Relaxed structures from a DFT study of atomic H adsorbed on Mo(110) precovered with 10.7 H per nm²

They can include metastable forms and reference structures, such as a clean host or a free molecule. Learned potentials proposed many of the starting structures, and made any amorphous part.

A slab (H12Mo64), relaxed in rev-vdW-DF2 with the first 32 atoms held:
76
Lattice="10.9074 0 0 -3.6358 10.2836 0 0 0 22.5" pbc="T T F"
Mo 0 0 6
Mo 2.727 0 6
Mo 5.454 0 6
Mo 8.181 0 6
Mo -0.909 2.571 6
Mo 1.818 2.571 6
Mo 4.545 2.571 6
Mo 7.272 2.571 6
Mo -1.818 5.142 6
Mo 0.909 5.142 6
Mo 3.636 5.142 6
Mo 6.363 5.142 6
Mo -2.727 7.713 6
Mo 0 7.713 6
Mo 2.727 7.713 6
Mo 5.454 7.713 6
Mo 0.909 1.285 8.226
Mo 3.636 1.285 8.226
Mo 6.363 1.285 8.226
Mo 9.089 1.285 8.226
Mo 0 3.856 8.226
Mo 2.727 3.856 8.226
Mo 5.454 3.856 8.226
Mo 8.181 3.856 8.226
Mo -0.909 6.427 8.226
Mo 1.818 6.427 8.226
Mo 4.545 6.427 8.226
Mo 7.272 6.427 8.226
Mo -1.818 8.998 8.226
Mo 0.909 8.998 8.226
Mo 3.636 8.998 8.226
Mo 6.363 8.998 8.226
Mo -0.902 2.563 10.457
Mo 1.828 2.564 10.457
Mo 4.552 2.563 10.457
Mo 7.281 2.564 10.457
Mo -1.813 5.139 10.468
Mo 0.919 5.138 10.457
Mo 3.64 5.139 10.468
Mo 6.372 5.138 10.457
Mo -2.72 7.705 10.457
Mo 0.01 7.706 10.457
Mo 2.734 7.705 10.457
Mo 5.464 7.706 10.457
Mo -3.631 10.281 10.468
Mo -0.899 10.28 10.457
Mo 1.822 10.281 10.468
Mo 4.554 10.28 10.457
Mo 0.94 1.284 12.637
Mo 6.393 1.284 12.637
Mo 0.065 3.811 12.633
Mo 2.739 3.829 12.637
Mo 5.519 3.811 12.633
Mo 8.193 3.829 12.637
Mo -0.878 6.426 12.637
Mo 4.575 6.426 12.637
Mo -1.753 8.952 12.633
Mo 0.921 8.97 12.637
Mo 3.701 8.952 12.633
Mo 6.375 8.97 12.637
Mo 3.665 1.265 12.668
Mo 9.119 1.265 12.668
Mo 1.847 6.407 12.668
Mo 7.301 6.407 12.668
H 4.962 0.348 13.726
H 10.415 0.348 13.726
H 2.231 0.362 13.734
H 7.685 0.362 13.734
H 4.039 2.918 13.734
H 9.493 2.918 13.734
H 0.413 5.503 13.734
H 3.144 5.49 13.726
H 5.867 5.504 13.734
H 8.597 5.49 13.726
H 2.221 8.06 13.734
H 7.675 8.06 13.734

A slab (H12Mo64), relaxed in rev-vdW-DF2 with the first 32 atoms held:
76
Lattice="10.9074 0 0 -3.6358 10.2836 0 0 0 22.5" pbc="T T F"
Mo 0 0 6
Mo 2.727 0 6
Mo 5.454 0 6
Mo 8.181 0 6
Mo -0.909 2.571 6
Mo 1.818 2.571 6
Mo 4.545 2.571 6
Mo 7.272 2.571 6
Mo -1.818 5.142 6
Mo 0.909 5.142 6
Mo 3.636 5.142 6
Mo 6.363 5.142 6
Mo -2.727 7.713 6
Mo 0 7.713 6
Mo 2.727 7.713 6
Mo 5.454 7.713 6
Mo 0.909 1.285 8.226
Mo 3.636 1.285 8.226
Mo 6.363 1.285 8.226
Mo 9.089 1.285 8.226
Mo 0 3.856 8.226
Mo 2.727 3.856 8.226
Mo 5.454 3.856 8.226
Mo 8.181 3.856 8.226
Mo -0.909 6.427 8.226
Mo 1.818 6.427 8.226
Mo 4.545 6.427 8.226
Mo 7.272 6.427 8.226
Mo -1.818 8.998 8.226
Mo 0.909 8.998 8.226
Mo 3.636 8.998 8.226
Mo 6.363 8.998 8.226
Mo 5.461 0 10.463
Mo -0.901 2.57 10.463
Mo 1.83 2.565 10.456
Mo 4.55 2.564 10.462
Mo 7.279 2.567 10.458
Mo -1.812 5.135 10.462
Mo 0.916 5.137 10.458
Mo 3.643 5.142 10.464
Mo 6.375 5.137 10.456
Mo -2.719 7.712 10.463
Mo 0.012 7.707 10.456
Mo 2.732 7.706 10.462
Mo 5.461 7.708 10.458
Mo -3.63 10.277 10.462
Mo -0.902 10.279 10.459
Mo 4.557 10.278 10.456
Mo 0.975 1.241 12.641
Mo 3.665 1.263 12.639
Mo 6.389 1.28 12.632
Mo 0.027 3.85 12.632
Mo 5.521 3.811 12.641
Mo 8.21 3.833 12.639
Mo -0.842 6.382 12.641
Mo 1.846 6.405 12.639
Mo 4.572 6.421 12.632
Mo -1.791 8.991 12.632
Mo 3.703 8.953 12.64
Mo 6.392 8.976 12.639
Mo 9.098 1.256 12.662
Mo 2.736 3.827 12.662
Mo 7.28 6.397 12.663
Mo 0.917 8.968 12.662
H 4.948 0.34 13.723
H 7.668 0.371 13.749
H 10.419 0.354 13.729
H 1.306 2.941 13.75
H 4.056 2.924 13.725
H 9.493 2.91 13.724
H 3.13 5.482 13.723
H 5.85 5.512 13.75
H 8.601 5.495 13.723
H 2.239 8.067 13.723
H 7.674 8.053 13.724
H -0.513 8.083 13.751

A slab (H12Mo64), relaxed in rev-vdW-DF2 with the first 32 atoms held:
76
Lattice="10.9074 0 0 -3.6358 10.2836 0 0 0 22.5" pbc="T T F"
Mo 0 0 6
Mo 2.727 0 6
Mo 5.454 0 6
Mo 8.181 0 6
Mo -0.909 2.571 6
Mo 1.818 2.571 6
Mo 4.545 2.571 6
Mo 7.272 2.571 6
Mo -1.818 5.142 6
Mo 0.909 5.142 6
Mo 3.636 5.142 6
Mo 6.363 5.142 6
Mo -2.727 7.713 6
Mo 0 7.713 6
Mo 2.727 7.713 6
Mo 5.454 7.713 6
Mo 0.909 1.285 8.226
Mo 3.636 1.285 8.226
Mo 6.363 1.285 8.226
Mo 9.089 1.285 8.226
Mo 0 3.856 8.226
Mo 2.727 3.856 8.226
Mo 5.454 3.856 8.226
Mo 8.181 3.856 8.226
Mo -0.909 6.427 8.226
Mo 1.818 6.427 8.226
Mo 4.545 6.427 8.226
Mo 7.272 6.427 8.226
Mo -1.818 8.998 8.226
Mo 0.909 8.998 8.226
Mo 3.636 8.998 8.226
Mo 6.363 8.998 8.226
Mo 8.188 -0.001 10.467
Mo -0.9 2.56 10.452
Mo 1.828 2.564 10.459
Mo 4.553 2.564 10.457
Mo 7.282 2.561 10.45
Mo -1.81 5.137 10.466
Mo 0.918 5.136 10.459
Mo 3.644 5.135 10.464
Mo 6.375 5.135 10.458
Mo -2.717 7.706 10.461
Mo 0.009 7.708 10.454
Mo 2.736 7.707 10.458
Mo 5.465 7.705 10.464
Mo -3.625 10.282 10.467
Mo -0.899 10.279 10.457
Mo 1.819 10.281 10.465
Mo 0.907 1.299 12.637
Mo 6.398 1.278 12.636
Mo 9.102 1.284 12.636
Mo 0.052 3.815 12.618
Mo 2.75 3.84 12.628
Mo 5.525 3.817 12.631
Mo 8.228 3.811 12.625
Mo -0.866 6.411 12.641
Mo -1.751 8.957 12.635
Mo 0.922 8.973 12.637
Mo 3.657 1.262 12.663
Mo 1.849 6.419 12.664
Mo 4.595 6.403 12.659
Mo 7.33 6.388 12.672
Mo 3.668 8.959 12.658
Mo 6.4 8.962 12.659
H 2.213 0.374 13.725
H 4.96 0.355 13.721
H 7.68 0.358 13.722
H 10.394 0.362 13.721
H 4.048 2.919 13.722
H 0.432 5.489 13.726
H 3.146 5.499 13.728
H 5.882 5.481 13.745
H 8.622 5.46 13.736
H 7.701 8.055 13.74
H 2.19 8.076 13.759
H 4.944 8.07 13.753

A slab (H12Mo64), relaxed in rev-vdW-DF2 with the first 32 atoms held:
76
Lattice="10.9074 0 0 -3.6358 10.2836 0 0 0 22.5" pbc="T T F"
Mo 0 0 6
Mo 2.727 0 6
Mo 5.454 0 6
Mo 8.181 0 6
Mo -0.909 2.571 6
Mo 1.818 2.571 6
Mo 4.545 2.571 6
Mo 7.272 2.571 6
Mo -1.818 5.142 6
Mo 0.909 5.142 6
Mo 3.636 5.142 6
Mo 6.363 5.142 6
Mo -2.727 7.713 6
Mo 0 7.713 6
Mo 2.727 7.713 6
Mo 5.454 7.713 6
Mo 0.909 1.285 8.226
Mo 3.636 1.285 8.226
Mo 6.363 1.285 8.226
Mo 9.089 1.285 8.226
Mo 0 3.856 8.226
Mo 2.727 3.856 8.226
Mo 5.454 3.856 8.226
Mo 8.181 3.856 8.226
Mo -0.909 6.427 8.226
Mo 1.818 6.427 8.226
Mo 4.545 6.427 8.226
Mo 7.272 6.427 8.226
Mo -1.818 8.998 8.226
Mo 0.909 8.998 8.226
Mo 3.636 8.998 8.226
Mo 6.363 8.998 8.226
Mo -0.904 2.564 10.469
Mo 1.824 2.569 10.459
Mo 4.548 2.568 10.465
Mo 7.284 2.566 10.457
Mo -1.809 5.137 10.46
Mo 0.917 5.136 10.465
Mo 3.64 5.136 10.459
Mo 6.37 5.14 10.459
Mo -2.724 7.71 10.464
Mo 0.008 7.707 10.46
Mo 2.735 7.711 10.469
Mo 5.463 7.707 10.452
Mo -3.627 10.277 10.452
Mo -0.904 10.277 10.459
Mo 1.827 10.274 10.457
Mo 4.555 10.277 10.462
Mo 0.979 1.234 12.641
Mo 6.431 1.238 12.642
Mo 3.659 1.262 12.638
Mo 9.103 1.266 12.639
Mo 5.484 3.843 12.638
Mo 4.617 6.379 12.641
Mo 7.274 6.417 12.61
Mo -1.807 8.999 12.61
Mo 3.659 8.992 12.639
Mo 0.044 3.839 12.659
Mo 2.778 3.82 12.67
Mo 8.202 3.834 12.663
Mo -0.9 6.421 12.658
Mo 1.849 6.392 12.659
Mo 0.937 8.986 12.663
Mo 6.413 8.963 12.651
H 10.408 0.334 13.731
H 4.951 0.351 13.739
H 1.328 2.908 13.739
H 6.773 2.928 13.739
H 9.498 2.929 13.733
H 0.381 5.515 13.743
H 3.154 5.491 13.739
H 8.553 5.51 13.727
H -0.526 8.095 13.727
H 2.223 8.065 13.733
H 4.973 8.072 13.731
H 4.053 2.919 13.752

A slab (H13Mo64), relaxed in rev-vdW-DF2 with the first 32 atoms held:
77
Lattice="10.9074 0 0 -3.6358 10.2836 0 0 0 20" pbc="T T F"
Mo 0 0 6
Mo 2.727 0 6
Mo 5.454 0 6
Mo 8.181 0 6
Mo -0.909 2.571 6
Mo 1.818 2.571 6
Mo 4.545 2.571 6
Mo 7.272 2.571 6
Mo -1.818 5.142 6
Mo 0.909 5.142 6
Mo 3.636 5.142 6
Mo 6.363 5.142 6
Mo -2.727 7.713 6
Mo 0 7.713 6
Mo 2.727 7.713 6
Mo 5.454 7.713 6
Mo 0.909 1.285 8.226
Mo 3.636 1.285 8.226
Mo 6.363 1.285 8.226
Mo 9.089 1.285 8.226
Mo 0 3.856 8.226
Mo 2.727 3.856 8.226
Mo 5.454 3.856 8.226
Mo 8.181 3.856 8.226
Mo -0.909 6.427 8.226
Mo 1.818 6.427 8.226
Mo 4.545 6.427 8.226
Mo 7.272 6.427 8.226
Mo -1.818 8.998 8.226
Mo 0.909 8.998 8.226
Mo 3.636 8.998 8.226
Mo 6.363 8.998 8.226
Mo -0.899 2.561 10.457
Mo 1.828 2.564 10.46
Mo 4.553 2.563 10.457
Mo 7.282 2.563 10.454
Mo -1.813 5.138 10.468
Mo 0.922 5.136 10.457
Mo 3.641 5.135 10.466
Mo 6.372 5.136 10.458
Mo -2.718 7.706 10.458
Mo 0.011 7.706 10.454
Mo 2.735 7.707 10.462
Mo 5.464 7.705 10.462
Mo -3.628 10.281 10.466
Mo -0.899 10.278 10.457
Mo 1.822 10.281 10.468
Mo 4.553 10.278 10.462
Mo 0.935 1.276 12.635
Mo 6.394 1.281 12.638
Mo 0.069 3.807 12.638
Mo 2.745 3.835 12.635
Mo 5.523 3.811 12.635
Mo 8.198 3.823 12.638
Mo -0.872 6.422 12.638
Mo -1.752 8.948 12.635
Mo 0.923 8.97 12.638
Mo 3.665 1.265 12.666
Mo 9.116 1.27 12.666
Mo 1.842 6.407 12.666
Mo 4.59 6.402 12.657
Mo 7.327 6.388 12.67
Mo 3.676 8.969 12.653
Mo 6.402 8.963 12.657
H 4.961 0.348 13.723
H 10.41 0.347 13.731
H 2.233 0.359 13.731
H 7.674 0.372 13.738
H 4.042 2.917 13.731
H 9.496 2.919 13.737
H 0.413 5.5 13.737
H 3.142 5.495 13.731
H 5.878 5.482 13.742
H 8.617 5.476 13.731
H 2.207 8.066 13.738
H 4.946 8.072 13.749
H 7.698 8.056 13.742

A slab (H13Mo64), relaxed in rev-vdW-DF2 with the first 32 atoms held:
77
Lattice="10.9074 0 0 -3.6358 10.2836 0 0 0 20" pbc="T T F"
Mo 0 0 6
Mo 2.727 0 6
Mo 5.454 0 6
Mo 8.181 0 6
Mo -0.909 2.571 6
Mo 1.818 2.571 6
Mo 4.545 2.571 6
Mo 7.272 2.571 6
Mo -1.818 5.142 6
Mo 0.909 5.142 6
Mo 3.636 5.142 6
Mo 6.363 5.142 6
Mo -2.727 7.713 6
Mo 0 7.713 6
Mo 2.727 7.713 6
Mo 5.454 7.713 6
Mo 0.909 1.285 8.226
Mo 3.636 1.285 8.226
Mo 6.363 1.285 8.226
Mo 9.089 1.285 8.226
Mo 0 3.856 8.226
Mo 2.727 3.856 8.226
Mo 5.454 3.856 8.226
Mo 8.181 3.856 8.226
Mo -0.909 6.427 8.226
Mo 1.818 6.427 8.226
Mo 4.545 6.427 8.226
Mo 7.272 6.427 8.226
Mo -1.818 8.998 8.226
Mo 0.909 8.998 8.226
Mo 3.636 8.998 8.226
Mo 6.363 8.998 8.226
Mo -0.899 2.567 10.462
Mo 1.821 2.564 10.463
Mo 4.553 2.567 10.466
Mo 7.28 2.564 10.462
Mo -1.807 5.131 10.459
Mo 0.919 5.137 10.458
Mo 3.647 5.13 10.454
Mo 6.374 5.133 10.459
Mo -2.718 7.703 10.464
Mo 0.011 7.706 10.459
Mo 2.731 7.704 10.464
Mo 5.465 7.709 10.461
Mo -3.626 10.277 10.456
Mo -0.898 10.275 10.459
Mo 1.828 10.278 10.464
Mo 4.556 10.274 10.457
Mo 9.156 1.231 12.641
Mo 0.928 1.259 12.631
Mo 0.032 3.834 12.638
Mo 5.484 3.842 12.637
Mo -0.834 6.388 12.637
Mo 1.84 6.403 12.634
Mo 4.61 6.369 12.642
Mo 7.291 6.398 12.633
Mo 6.402 8.973 12.638
Mo 3.678 1.252 12.657
Mo 6.404 1.256 12.657
Mo 8.206 3.845 12.663
Mo 2.76 3.853 12.662
Mo -1.794 8.998 12.661
Mo 0.952 8.956 12.662
Mo 3.699 8.98 12.663
H 4.956 0.344 13.742
H 1.329 2.934 13.722
H 4.045 2.922 13.729
H 6.771 2.939 13.738
H 9.505 2.905 13.723
H 8.593 5.493 13.731
H 4.98 8.038 13.731
H -0.502 8.063 13.737
H 2.255 8.06 13.731
H 7.691 8.068 13.728
H 2.195 0.365 13.752
H 7.686 0.358 13.757
H 3.123 5.502 13.754

A slab (H13Mo64), relaxed in rev-vdW-DF2 with the first 32 atoms held:
77
Lattice="10.9074 0 0 -3.6358 10.2836 0 0 0 20" pbc="T T F"
Mo 0 0 6
Mo 2.727 0 6
Mo 5.454 0 6
Mo 8.181 0 6
Mo -0.909 2.571 6
Mo 1.818 2.571 6
Mo 4.545 2.571 6
Mo 7.272 2.571 6
Mo -1.818 5.142 6
Mo 0.909 5.142 6
Mo 3.636 5.142 6
Mo 6.363 5.142 6
Mo -2.727 7.713 6
Mo 0 7.713 6
Mo 2.727 7.713 6
Mo 5.454 7.713 6
Mo 0.909 1.285 8.226
Mo 3.636 1.285 8.226
Mo 6.363 1.285 8.226
Mo 9.089 1.285 8.226
Mo 0 3.856 8.226
Mo 2.727 3.856 8.226
Mo 5.454 3.856 8.226
Mo 8.181 3.856 8.226
Mo -0.909 6.427 8.226
Mo 1.818 6.427 8.226
Mo 4.545 6.427 8.226
Mo 7.272 6.427 8.226
Mo -1.818 8.998 8.226
Mo 0.909 8.998 8.226
Mo 3.636 8.998 8.226
Mo 6.363 8.998 8.226
Mo 5.461 -0.001 10.464
Mo -0.9 2.566 10.46
Mo 1.827 2.564 10.458
Mo 4.553 2.561 10.458
Mo 7.278 2.564 10.458
Mo -1.809 5.13 10.462
Mo 0.922 5.134 10.452
Mo 3.643 5.131 10.467
Mo 6.375 5.134 10.461
Mo -2.718 7.706 10.461
Mo 0.012 7.706 10.456
Mo 2.731 7.708 10.464
Mo 5.464 7.704 10.461
Mo -3.628 10.279 10.465
Mo -0.902 10.276 10.462
Mo 4.552 10.277 10.457
Mo 0.932 1.27 12.626
Mo 6.386 1.273 12.633
Mo 0.06 3.824 12.627
Mo 2.72 3.849 12.636
Mo 5.519 3.805 12.64
Mo 8.219 3.829 12.639
Mo -0.835 6.386 12.635
Mo 1.85 6.397 12.635
Mo 3.661 1.278 12.659
Mo 9.106 1.262 12.661
Mo 4.598 6.409 12.659
Mo 7.316 6.384 12.664
Mo -1.777 8.965 12.658
Mo 0.95 8.955 12.661
Mo 3.684 8.977 12.658
Mo 6.403 8.959 12.66
H 4.946 0.346 13.725
H 10.404 0.344 13.723
H 2.217 0.37 13.729
H 4.03 2.933 13.727
H 9.513 2.909 13.728
H 3.141 5.493 13.725
H 5.875 5.478 13.743
H 8.628 5.482 13.733
H 2.242 8.055 13.733
H 7.686 8.052 13.745
H 7.66 0.382 13.754
H -0.501 8.052 13.752
H 4.943 8.075 13.764

A slab (H13Mo64), relaxed in rev-vdW-DF2 with the first 32 atoms held:
77
Lattice="10.9074 0 0 -3.6358 10.2836 0 0 0 20" pbc="T T F"
Mo 0 0 6
Mo 2.727 0 6
Mo 5.454 0 6
Mo 8.181 0 6
Mo -0.909 2.571 6
Mo 1.818 2.571 6
Mo 4.545 2.571 6
Mo 7.272 2.571 6
Mo -1.818 5.142 6
Mo 0.909 5.142 6
Mo 3.636 5.142 6
Mo 6.363 5.142 6
Mo -2.727 7.713 6
Mo 0 7.713 6
Mo 2.727 7.713 6
Mo 5.454 7.713 6
Mo 0.909 1.285 8.226
Mo 3.636 1.285 8.226
Mo 6.363 1.285 8.226
Mo 9.089 1.285 8.226
Mo 0 3.856 8.226
Mo 2.727 3.856 8.226
Mo 5.454 3.856 8.226
Mo 8.181 3.856 8.226
Mo -0.909 6.427 8.226
Mo 1.818 6.427 8.226
Mo 4.545 6.427 8.226
Mo 7.272 6.427 8.226
Mo -1.818 8.998 8.226
Mo 0.909 8.998 8.226
Mo 3.636 8.998 8.226
Mo 6.363 8.998 8.226
Mo 2.731 0 10.465
Mo 5.461 0 10.466
Mo -0.901 2.562 10.457
Mo 1.825 2.562 10.454
Mo 4.552 2.562 10.452
Mo 7.279 2.564 10.457
Mo -1.811 5.135 10.463
Mo 0.922 5.135 10.458
Mo 3.643 5.134 10.463
Mo 6.369 5.137 10.459
Mo -2.719 7.709 10.458
Mo 0.01 7.707 10.461
Mo 2.734 7.709 10.465
Mo 5.461 7.71 10.46
Mo -3.634 10.282 10.463
Mo 4.549 10.28 10.461
Mo 0.937 1.271 12.632
Mo 3.641 1.288 12.632
Mo 6.358 1.298 12.636
Mo 0.071 3.818 12.635
Mo 2.779 3.821 12.623
Mo 5.508 3.822 12.619
Mo 8.206 3.838 12.627
Mo 9.105 1.272 12.658
Mo -0.854 6.409 12.66
Mo 1.866 6.387 12.666
Mo 4.598 6.396 12.663
Mo 7.326 6.4 12.662
Mo -1.786 8.959 12.657
Mo 0.945 8.962 12.658
Mo 3.676 8.976 12.654
Mo 6.397 8.967 12.657
H 2.224 0.358 13.719
H 4.934 0.364 13.715
H 7.654 0.386 13.727
H 10.401 0.357 13.724
H 9.503 2.927 13.724
H 0.423 5.48 13.748
H 3.159 5.471 13.743
H 5.892 5.476 13.736
H 8.615 5.489 13.733
H 2.226 8.059 13.743
H -0.518 8.07 13.762
H 4.937 8.068 13.755
H 7.663 8.069 13.763
